Relaxed point defects in HgMgSe2 (I-42d)

Each is one defect in a periodic cell, named by the atoms that it adds and removes. Nearby atoms may have rearranged, and its site needn't be the most stable one. Unless it was free, the lattice is the bulk crystal's, which may come from another functional.

One Hg vacancy (Hg15Mg16Se32), relaxed in r2SCAN:
63
Lattice="-12.0828 0 0 0 -12.0828 0 18.1242 18.1242 12.195" pbc="T T T"
Mg -2.997 -2.954 0.04
Hg -5.884 -0.046 0.011
Mg -9.006 -2.85 0.17
Se -10.418 0.88 0.897
Se -1.547 -1.348 1.346
Se -1.563 -7.46 1.407
Se -4.447 -4.584 1.449
Se -7.772 -7.627 1.487
Se -4.387 1.555 1.543
Se 1.601 -4.402 1.617
Se -7.378 -1.566 1.623
Mg 3.057 -0.123 2.904
Mg -3.034 -6.039 2.996
Mg 2.983 -6.037 3.03
Hg -0.354 -2.911 2.979
Mg -3.001 -0.088 2.974
Hg -6.097 2.981 2.99
Hg -5.88 -3.164 3.173
Hg -0.505 3.279 3.323
Se 1.469 -1.433 4.461
Se 4.442 1.396 4.504
Se -4.559 4.607 4.508
Se 1.462 4.58 4.547
Se -1.54 -4.671 4.591
Se 4.535 -4.681 4.587
Se -4.463 -1.444 4.624
Se -1.584 1.355 4.642
Hg 2.998 -2.966 5.991
Mg 6.014 -0.013 6.02
Mg 0.087 -0.005 6.077
Hg 3.002 3.008 6.107
Hg 8.972 3.081 6.13
Mg -0.01 6.026 6.129
Mg 6.067 6.003 6.111
Hg 9.032 8.966 6.195
Se 7.436 1.471 7.617
Se 4.524 4.607 7.615
Se 1.458 7.559 7.553
Se 4.604 10.586 7.581
Se 10.685 10.593 7.579
Se 1.426 1.501 7.661
Se 10.585 4.553 7.675
Se 7.457 7.475 7.709
Mg 5.645 2.754 8.843
Mg 5.919 9.004 9.145
Mg 12.193 9.132 9.053
Mg 12.048 3.019 9.152
Hg 9.111 12.028 9.173
Hg 3.063 12.067 9.21
Hg 3.032 6.305 9.327
Hg 9.134 6.08 9.362
Se 13.639 4.414 10.594
Se 10.832 7.684 10.636
Se 7.574 10.395 10.615
Se 13.575 10.534 10.7
Se 10.447 13.776 10.694
Se 4.663 7.588 10.817
Se 4.584 13.651 10.768
Se 7.647 5.189 11.424
Mg 9.118 8.887 12.058
Mg 15.15 9.042 12.122
Hg 6.373 12.125 12.194
Hg 11.937 12.084 12.186
